Relaxed structures from a DFT study of Ti(NH2)CpCl adsorbed on N/Ti-terminated TiN(100)

They can include metastable forms and reference structures, such as a clean host or a free molecule. Learned potentials proposed many of the starting structures, and made any amorphous part.

A slab (C5ClH7N49Ti49), relaxed in rev-vdW-DF2 with the first 48 atoms held:
111
Lattice="10.7848 0 0 -4.148 9.9552 0 0 0 25" pbc="T T F"
N 0.01 0 6
Ti 2.084 0.415 6
N 4.158 0.83 6
Ti 6.232 1.244 6
N 8.306 1.659 6
Ti -0.405 2.074 6
N 1.669 2.489 6
Ti 3.743 2.904 6
N 5.817 3.318 6
Ti 7.891 3.733 6
N -0.82 4.148 6
Ti 1.254 4.563 6
N 3.328 4.978 6
Ti 5.402 5.392 6
N 7.476 5.807 6
Ti -1.234 6.222 6
N 0.84 6.637 6
Ti 2.914 7.052 6
N 4.988 7.466 6
Ti 7.062 7.881 6
N -1.649 8.296 6
Ti 0.425 8.711 6
N 2.499 9.126 6
Ti 4.573 9.54 6
Ti 0.01 0 8.115
N 2.084 0.415 8.115
Ti 4.158 0.83 8.115
N 6.232 1.244 8.115
Ti 8.306 1.659 8.115
N -0.405 2.074 8.115
Ti 1.669 2.489 8.115
N 3.743 2.904 8.115
Ti 5.817 3.318 8.115
N 7.891 3.733 8.115
Ti -0.82 4.148 8.115
N 1.254 4.563 8.115
Ti 3.328 4.978 8.115
N 5.402 5.392 8.115
Ti 7.476 5.807 8.115
N -1.234 6.222 8.115
Ti 0.84 6.637 8.115
N 2.914 7.052 8.115
Ti 4.988 7.466 8.115
N 7.062 7.881 8.115
Ti -1.649 8.296 8.115
N 0.425 8.711 8.115
Ti 2.499 9.126 8.115
N 4.573 9.54 8.115
N 4.155 0.829 10.246
Ti 6.201 1.23 10.22
N 8.303 1.657 10.242
Ti -0.375 2.072 10.226
Ti 3.722 2.868 10.224
N 5.812 3.316 10.238
Ti 7.9 3.733 10.209
N -0.818 4.144 10.238
Ti 1.252 4.536 10.218
N 3.328 4.972 10.24
Ti 5.402 5.394 10.211
N 7.475 5.803 10.231
Ti -1.238 6.223 10.216
N 0.839 6.637 10.242
Ti 2.911 7.06 10.21
N 4.985 7.464 10.232
Ti 7.067 7.885 10.22
Ti 0.407 8.741 10.232
N 2.493 9.125 10.238
Ti 4.573 9.537 10.213
N 0.017 0.003 10.262
N 1.67 2.483 10.26
N -1.649 8.304 10.264
Ti 2.099 0.432 10.372
Ti 8.296 1.67 12.224
Ti 5.822 3.329 12.22
Ti -0.833 4.147 12.227
Ti 3.337 4.986 12.224
Ti 7.457 5.79 12.216
Ti 0.855 6.631 12.224
Ti 4.979 7.444 12.218
Ti 2.507 9.114 12.224
N 6.263 1.249 12.344
N 1.246 4.594 12.331
N 7.042 7.854 12.347
Ti -1.645 8.233 12.29
Ti 6.582 9.939 12.272
Ti 4.187 0.838 12.39
N -0.433 2.077 12.359
Ti 1.659 2.533 12.364
N 3.759 2.928 12.354
N 7.886 3.728 12.38
N 5.4 5.388 12.382
N -1.239 6.211 12.386
N 2.911 7.045 12.381
N 0.442 8.689 12.378
N 4.567 9.533 12.393
N 2.067 0.403 12.458
Ti 2.175 0.457 14.484
N 4.197 0.872 14.523
H -2.166 7.291 14.584
H 6.272 8.67 14.749
H 4.389 1.8 14.915
Cl 1.603 2.723 14.884
H 4.844 0.213 14.962
C -2.347 8.199 15.16
C -3.593 8.904 15.28
C -1.452 8.758 16.114
H -0.422 8.442 16.269
C -3.439 9.884 16.293
H -0.043 0.654 16.593
C -2.119 9.795 16.806
H 2.465 0.492 17.559

A slab (C5ClH7N49Ti49), relaxed in rev-vdW-DF2 with the first 48 atoms held:
111
Lattice="10.7848 0 0 -4.148 9.9552 0 0 0 25" pbc="T T F"
N 0.01 0 6
Ti 2.084 0.415 6
N 4.158 0.83 6
Ti 6.232 1.244 6
N 8.306 1.659 6
Ti -0.405 2.074 6
N 1.669 2.489 6
Ti 3.743 2.904 6
N 5.817 3.318 6
Ti 7.891 3.733 6
N -0.82 4.148 6
Ti 1.254 4.563 6
N 3.328 4.978 6
Ti 5.402 5.392 6
N 7.476 5.807 6
Ti -1.234 6.222 6
N 0.84 6.637 6
Ti 2.914 7.052 6
N 4.988 7.466 6
Ti 7.062 7.881 6
N -1.649 8.296 6
Ti 0.425 8.711 6
N 2.499 9.126 6
Ti 4.573 9.54 6
Ti 0.01 0 8.115
N 2.084 0.415 8.115
Ti 4.158 0.83 8.115
N 6.232 1.244 8.115
Ti 8.306 1.659 8.115
N -0.405 2.074 8.115
Ti 1.669 2.489 8.115
N 3.743 2.904 8.115
Ti 5.817 3.318 8.115
N 7.891 3.733 8.115
Ti -0.82 4.148 8.115
N 1.254 4.563 8.115
Ti 3.328 4.978 8.115
N 5.402 5.392 8.115
Ti 7.476 5.807 8.115
N -1.234 6.222 8.115
Ti 0.84 6.637 8.115
N 2.914 7.052 8.115
Ti 4.988 7.466 8.115
N 7.062 7.881 8.115
Ti -1.649 8.296 8.115
N 0.425 8.711 8.115
Ti 2.499 9.126 8.115
N 4.573 9.54 8.115
N 0.006 0 10.238
Ti 2.086 0.412 10.216
Ti -0.428 2.061 10.218
N 1.67 2.488 10.242
Ti 3.777 2.899 10.232
N 5.818 3.316 10.246
Ti 7.866 3.7 10.224
N -0.825 4.146 10.24
Ti 1.263 4.563 10.21
N 3.33 4.972 10.238
Ti 5.401 5.358 10.22
N 7.476 5.802 10.238
Ti -1.233 6.222 10.211
N 0.838 6.634 10.232
Ti 2.91 7.05 10.212
N 4.987 7.463 10.242
Ti 7.058 7.89 10.209
N -1.652 8.293 10.231
Ti 0.426 8.717 10.22
Ti 4.559 9.567 10.226
N 4.165 0.833 10.264
N 8.301 1.658 10.26
N 2.499 9.133 10.261
Ti 6.242 1.265 10.372
Ti 1.658 2.501 12.224
Ti -0.815 4.159 12.224
Ti 3.315 4.981 12.225
Ti 7.484 5.816 12.22
Ti 0.823 6.62 12.218
Ti 5.002 7.462 12.224
Ti -1.658 8.272 12.217
Ti -4.134 9.942 12.227
Ti 4.098 0.809 12.29
N -0.373 2.079 12.332
N 5.395 5.423 12.344
N 0.407 8.683 12.347
Ti 2.509 9.059 12.272
N 2.075 0.407 12.386
Ti 8.351 1.667 12.364
N 3.716 2.911 12.379
Ti 5.814 3.349 12.39
N 7.908 3.757 12.354
N 1.25 4.558 12.381
N -1.237 6.218 12.382
N 2.909 7.044 12.393
N 7.058 7.874 12.38
N 4.586 9.516 12.359
N 6.228 1.224 12.457
Ti 6.235 1.343 14.483
N 5.843 3.37 14.523
H -0.724 9.931 14.58
H 1.446 8.287 14.747
Cl 8.546 1.688 14.885
H 6.628 3.901 14.914
H 4.987 3.714 14.964
C 4.332 0.154 15.158
C 1.311 9.225 15.28
C 4.507 1.194 16.112
H 3.823 2.026 16.267
C 2.157 9.741 16.292
H 3.114 9.322 16.593
C 5.72 0.973 16.805
H 6.157 1.625 17.558
